Relaxed structures from a DFT study of a Si dangling bond (backed by three O) near the interface of SiO2 on Si(110)

They can include metastable forms and reference structures, such as a clean host or a free molecule. Learned potentials proposed many of the starting structures, and made any amorphous part.

A reaction's end (FH6O73Si152, net moment 1 μB), relaxed in HSE06:
232
Lattice="10.8886 0 0 0 11.5491 0 -0.1241 0.8352 31.0585" pbc="T T T"
Si 1.517 0.335 0.649
Si 1.531 4.13 0.564
Si 7.95 2.181 0.718
Si 2.885 6.074 0.711
Si 7.986 6.103 0.671
Si 1.466 7.927 0.719
Si 2.908 2.231 0.798
Si 2.751 9.896 0.752
Si 6.643 0.234 0.871
Si 6.7 4.159 0.899
Si 6.705 8.052 0.892
Si 8.079 9.944 0.854
Si 0.035 0.318 2.523
Si 9.537 2.225 2.488
Si 0.049 4.147 2.461
Si 9.541 6.069 2.477
Si 0.011 7.987 2.578
Si 4.087 6.064 2.725
Si 4.014 9.909 2.733
Si 9.559 9.936 2.655
Si 5.361 0.276 2.794
Si 4.065 2.232 2.81
Si 5.411 4.142 2.816
Si 5.397 8.015 2.801
Si 1.314 0.302 4.529
Si 8.195 2.215 4.478
Si 1.306 4.149 4.495
Si 8.198 6.063 4.473
Si 6.833 0.293 4.602
Si 2.648 2.227 4.635
Si 6.854 4.142 4.624
Si 2.664 6.065 4.576
Si 1.313 7.986 4.553
Si 6.845 7.99 4.622
Si 2.648 9.916 4.608
Si 8.188 9.92 4.578
Si 9.509 2.21 6.437
Si 10.857 4.138 6.435
Si 9.505 6.064 6.439
Si 5.427 0.282 6.494
Si 10.861 0.285 6.466
Si 4.064 2.214 6.508
Si 5.437 4.13 6.501
Si 4.064 6.053 6.475
Si 5.43 7.975 6.503
Si 10.861 7.98 6.483
Si 4.063 9.907 6.492
Si 9.513 9.911 6.506
Si 1.348 0.273 8.384
Si 6.777 0.275 8.412
Si 2.696 2.198 8.409
Si 8.131 2.197 8.356
Si 1.341 4.125 8.359
Si 6.781 4.125 8.416
Si 2.7 6.044 8.388
Si 8.128 6.051 8.357
Si 1.349 7.971 8.396
Si 6.774 7.974 8.427
Si 2.702 9.895 8.411
Si 8.127 9.896 8.403
Si 4.048 2.191 10.326
Si 9.497 2.188 10.272
Si -0.038 4.117 10.27
Si 5.408 4.114 10.323
Si 4.053 6.042 10.312
Si 9.495 6.046 10.273
Si -0.026 7.963 10.31
Si 5.41 7.966 10.345
Si 4.05 9.889 10.341
Si 9.502 9.885 10.308
Si -0.033 11.81 10.294
Si 5.406 11.813 10.32
Si 2.663 2.181 12.22
Si 8.127 2.178 12.184
Si 1.318 4.117 12.195
Si 6.778 4.111 12.228
Si 2.681 6.036 12.218
Si 8.13 6.037 12.19
Si 1.324 7.961 12.246
Si 8.142 9.877 12.224
Si 1.319 11.8 12.224
Si 6.779 11.796 12.224
Si 6.774 7.967 12.266
Si 2.682 9.882 12.26
Si 4.054 2.162 14.108
Si 9.505 2.171 14.083
Si -0.045 4.104 14.111
Si 5.392 4.092 14.131
Si 4.066 6.047 14.12
Si 9.484 6.04 14.105
Si -0.041 11.794 14.146
Si 5.402 11.8 14.132
Si -0.039 7.955 14.174
Si 5.398 7.973 14.192
Si 4.022 9.883 14.208
Si 9.482 9.87 14.156
Si 1.444 4.084 15.937
Si 2.754 2.142 16.044
Si 8.19 2.178 16.009
Si 6.771 4.073 16.028
Si 2.698 6.044 16.015
Si 8.053 6.033 15.966
Si 8.056 9.884 16.033
Si 6.763 11.833 16.043
Si 1.284 7.947 16.136
Si 1.31 11.828 16.081
Si 6.685 7.968 16.173
Si 2.649 9.877 16.153
Si 0.159 4.179 17.834
Si 9.483 5.921 17.783
Si 9.62 2.315 17.9
Si 4.019 5.957 17.947
Si 9.398 9.954 17.929
Si 4.104 2.163 17.983
Si 5.446 4.085 17.977
Si 10.656 7.951 17.977
Si -0.064 11.81 18.007
Si 5.432 11.775 17.982
Si 5.258 7.923 18.132
Si 3.959 9.957 18.14
O 8.596 2.739 19.131
O 8.582 5.492 19.109
H 3.208 2.179 19.178
O 0.973 4.329 19.283
O 3.101 5.893 19.314
O 8.528 10.097 19.337
O 6.393 11.684 19.325
O 6.361 4.102 19.363
O 0.827 11.602 19.386
O 3.093 10.265 19.534
O 6.069 7.672 19.573
Si 7.944 4.117 19.674
Si 1.884 5.318 20.185
Si 7.417 10.838 20.227
Si 0.263 7.912 20.255
Si 1.73 10.651 20.328
O 1.037 6.568 20.757
O 1.013 9.267 20.758
H 9.835 7.913 20.921
Si 6.105 8.181 21.091
O 6.672 9.693 21.1
O 8.261 4.112 21.243
O 8.066 11.882 21.288
O 2.453 4.509 21.459
O 1.9 11.448 21.728
O 4.633 8.223 21.784
O 6.973 7.205 22.078
O 4.916 3.967 22.349
O 3.052 2.1 22.361
Si 3.319 3.688 22.507
Si 8.697 4.595 22.688
Si 7.672 0.828 22.766
O 6.581 2.006 22.783
O 9.171 6.147 22.786
Si 2.051 0.97 22.918
O 9.933 3.716 23.233
Si 8.097 7.268 23.251
O 0.672 1.67 23.424
Si 6.056 3.412 23.361
Si 4.458 8.34 23.382
O 8.428 8.862 23.417
O 8.995 1.271 23.567
O 7.344 4.371 23.575
O 7.004 11.162 23.566
O 3.243 9.311 23.757
Si 10.178 2.286 23.932
H 0.419 9.574 23.943
O 2.922 4.049 24.048
O 4.113 6.878 24.001
O 5.838 8.906 24.038
Si 7.236 9.703 24.154
O 2.643 11.772 24.231
O 5.335 3.271 24.818
O 7.831 6.864 24.823
O 0.83 9.873 24.754
Si 2.401 10.258 24.758
Si 3.887 3.804 25.331
Si 3.609 6.703 25.531
O 10.078 2.544 25.561
O 2.009 6.933 25.642
O 7.639 9.923 25.716
O 10.281 7.141 25.927
O 9.001 4.899 26.146
O 4.021 5.238 26.079
Si 8.792 6.519 26.075
O 3.249 2.699 26.306
O 2.899 10.068 26.291
F 6.849 0.774 26.368
O 4.361 7.86 26.365
Si 9.526 3.507 26.71
Si 0.808 7.047 26.708
Si 6.84 10.772 26.813
O 5.34 10.299 26.909
H 7.646 2.042 27.007
Si 4.088 9.293 27.058
O 8.12 2.792 27.442
O 8.112 7.084 27.422
O 1.365 1.316 27.598
Si 2.642 2.292 27.734
O 0.84 5.748 27.651
O 1.05 8.286 27.697
O 10.429 3.615 28.024
O 7.53 10.781 28.247
O 9.872 12.001 28.377
O 2.146 3.638 28.485
O 9.735 9.393 28.541
O 3.755 1.519 28.621
Si 0.787 4.49 28.632
O 7.428 4.981 28.637
O 3.92 8.943 28.623
Si 7.42 6.593 28.794
Si 0.558 12.111 28.779
O 5.928 2.864 28.857
Si 7.411 3.431 28.911
O 5.902 7.135 28.87
Si 0.416 9.164 28.878
O 1.143 10.61 28.908
Si 8.978 10.759 28.939
Si 4.79 2.079 29.727
Si 4.775 8.016 29.654
O 8.314 2.962 30.139
O 8.293 6.982 30.098
O 0.685 1.314 30.199
O 0.565 4.891 30.169
O 0.543 8.515 30.337
O 3.758 7.04 30.436
O 8.851 10.875 30.523
O 5.556 0.939 30.559
O 5.561 9.003 30.648
O 3.994 3.07 30.706
H 3.56 10.732 30.659
H 5.659 5.02 30.783

A reaction's end (FH5O73Si152), relaxed in HSE06:
231
Lattice="10.8886 0 0 0 11.5491 0 -0.1241 0.8352 31.0585" pbc="T T T"
Si 1.516 0.316 0.649
Si 1.528 4.091 0.55
Si 7.933 2.169 0.661
Si 2.867 6.043 0.701
Si 7.959 6.093 0.655
Si 1.443 7.9 0.688
Si 2.732 9.867 0.738
Si 2.916 2.202 0.797
Si 8.058 9.936 0.82
Si 6.626 0.224 0.859
Si 6.678 4.141 0.873
Si 6.681 8.041 0.873
Si 0.03 4.118 2.445
Si 0.014 0.299 2.512
Si 9.507 2.203 2.458
Si 9.521 6.043 2.462
Si -0.004 7.96 2.561
Si 9.544 9.91 2.625
Si 4.072 6.044 2.717
Si 3.998 9.887 2.721
Si 5.347 0.254 2.787
Si 4.062 2.214 2.812
Si 5.406 4.127 2.804
Si 5.382 7.997 2.792
Si 1.296 0.284 4.519
Si 8.187 2.198 4.466
Si 1.288 4.13 4.482
Si 8.192 6.045 4.466
Si 1.299 7.967 4.54
Si 6.824 0.272 4.59
Si 2.636 2.21 4.629
Si 6.842 4.125 4.614
Si 2.653 6.047 4.569
Si 6.833 7.972 4.608
Si 2.635 9.899 4.598
Si 8.185 9.901 4.561
Si 9.502 2.198 6.427
Si 10.85 4.128 6.43
Si 9.499 6.052 6.433
Si 5.426 0.278 6.485
Si 10.856 0.277 6.461
Si 4.06 2.205 6.498
Si 5.433 4.125 6.496
Si 4.06 6.045 6.465
Si 5.427 7.971 6.496
Si 10.856 7.97 6.477
Si 4.059 9.899 6.479
Si 9.509 9.898 6.493
Si 1.347 0.274 8.378
Si 6.775 0.275 8.405
Si 2.702 2.202 8.408
Si 8.135 2.2 8.355
Si 1.34 4.125 8.353
Si 6.778 4.125 8.413
Si 2.706 6.047 8.387
Si 8.132 6.053 8.358
Si 1.348 7.972 8.389
Si 6.772 7.974 8.422
Si 2.708 9.898 8.408
Si 8.132 9.898 8.4
Si 4.057 2.199 10.326
Si 9.506 2.197 10.27
Si -0.028 4.128 10.273
Si 5.417 4.125 10.328
Si 4.061 6.05 10.312
Si 9.503 6.054 10.272
Si -0.016 7.973 10.311
Si 5.42 7.975 10.349
Si 4.059 9.896 10.34
Si 9.51 9.894 10.305
Si -0.023 11.82 10.297
Si 5.416 11.822 10.323
Si 2.677 2.197 12.227
Si 8.141 2.194 12.19
Si 1.33 4.132 12.198
Si 6.789 4.126 12.232
Si 2.697 6.053 12.223
Si 8.146 6.054 12.196
Si 1.336 7.976 12.249
Si 8.159 9.895 12.229
Si 1.331 11.813 12.228
Si 6.79 11.81 12.227
Si 6.787 7.983 12.271
Si 2.698 9.899 12.265
Si 4.071 2.181 14.113
Si 9.523 2.19 14.086
Si -0.027 4.123 14.117
Si 5.409 4.112 14.14
Si 4.084 6.069 14.124
Si 9.502 6.06 14.11
Si 5.419 11.82 14.137
Si -0.02 7.975 14.181
Si 5.418 7.994 14.202
Si 4.039 9.902 14.213
Si 9.5 9.888 14.162
Si -0.023 11.813 14.154
Si 1.464 4.103 15.94
Si 8.21 2.197 16.012
Si 6.788 4.092 16.036
Si 2.716 6.065 16.018
Si 8.07 6.052 15.969
Si 8.076 9.903 16.041
Si 6.784 11.852 16.044
Si 2.774 2.162 16.052
Si 1.299 7.965 16.146
Si 1.327 11.847 16.089
Si 6.703 7.987 16.186
Si 2.668 9.896 16.162
Si 0.175 4.192 17.837
Si 9.5 5.935 17.784
Si 9.638 2.329 17.906
Si 9.417 9.965 17.941
Si 4.127 2.178 17.991
Si 5.463 4.103 17.989
Si 4.033 5.974 17.953
Si 10.672 7.96 17.988
Si -0.045 11.822 18.021
Si 5.457 11.79 17.986
Si 3.983 9.975 18.149
Si 5.275 7.935 18.153
O 8.6 2.759 19.114
O 8.589 5.508 19.097
H 3.224 2.192 19.178
O 0.994 4.336 19.274
O 3.102 5.914 19.304
O 8.541 10.103 19.334
O 6.422 11.692 19.315
O 6.378 4.122 19.367
O 0.857 11.614 19.382
O 3.123 10.298 19.531
O 6.07 7.666 19.588
Si 7.961 4.135 19.686
Si 1.901 5.321 20.192
Si 7.434 10.845 20.24
Si 0.282 7.918 20.27
Si 1.758 10.665 20.339
O 1.056 9.266 20.723
O 1.043 6.565 20.758
H 9.852 7.936 20.929
Si 6.109 8.18 21.114
O 6.675 9.692 21.082
O 8.302 4.128 21.238
O 8.082 11.891 21.284
O 2.481 4.504 21.444
O 1.926 11.454 21.727
O 4.633 8.228 21.792
O 6.977 7.202 22.089
O 3.059 2.092 22.348
O 4.931 3.951 22.334
Si 3.336 3.674 22.505
Si 8.718 4.591 22.706
Si 7.693 0.823 22.779
O 6.603 2.004 22.779
O 9.179 6.149 22.792
Si 2.057 0.971 22.933
O 9.942 3.702 23.237
Si 8.095 7.255 23.278
O 0.686 1.676 23.425
Si 6.069 3.404 23.362
Si 4.447 8.337 23.396
O 8.418 8.846 23.444
O 7.01 11.139 23.528
O 9.019 1.257 23.563
O 7.346 4.379 23.557
O 3.217 9.291 23.767
Si 10.19 2.278 23.968
O 2.925 4.04 24.036
O 4.098 6.869 23.999
O 5.825 8.905 24.044
Si 7.229 9.702 24.174
O 2.673 11.779 24.237
H 0.406 9.186 24.607
O 0.804 10.055 24.646
O 5.333 3.282 24.806
O 7.835 6.835 24.841
Si 2.399 10.271 24.761
Si 3.886 3.79 25.324
Si 3.587 6.689 25.528
O 10.107 2.531 25.573
O 1.987 6.957 25.637
O 7.606 9.937 25.73
O 10.282 7.15 25.941
O 9.066 4.878 26.141
O 3.981 5.223 26.078
Si 8.805 6.47 26.089
F 6.594 0.736 26.225
O 3.257 2.677 26.291
O 2.905 10.039 26.289
O 4.349 7.823 26.375
Si 0.804 7.038 26.732
Si 9.472 3.438 26.754
Si 6.78 10.832 26.788
O 5.346 10.203 27.017
Si 4.071 9.248 27.08
O 8.12 7.037 27.436
O 8.157 2.809 27.458
O 1.403 1.301 27.608
Si 2.674 2.283 27.73
O 0.9 5.775 27.703
O 1.013 8.315 27.684
O 10.514 3.591 27.985
O 7.525 10.911 28.2
O 9.9 12.036 28.386
O 2.204 3.635 28.492
O 9.703 9.438 28.527
O 3.776 1.503 28.622
Si 0.823 4.463 28.613
O 3.844 8.87 28.639
O 7.395 4.961 28.746
Si 7.472 3.365 28.812
Si 7.414 6.556 28.801
Si 0.576 12.12 28.781
O 5.95 2.862 28.906
O 5.902 7.134 28.879
Si 0.376 9.183 28.869
O 1.137 10.61 28.944
Si 8.955 10.823 28.898
Si 4.753 7.981 29.648
Si 4.816 2.068 29.716
O 8.319 2.93 30.135
O 8.284 7.002 30.106
O 0.707 1.322 30.208
O 0.584 4.848 30.165
O 0.498 8.507 30.327
O 3.763 6.987 30.457
O 8.817 10.894 30.496
O 5.528 0.901 30.576
O 4 3.03 30.726
O 5.51 8.985 30.658
H 3.551 10.707 30.657
H 5.591 5.026 30.804
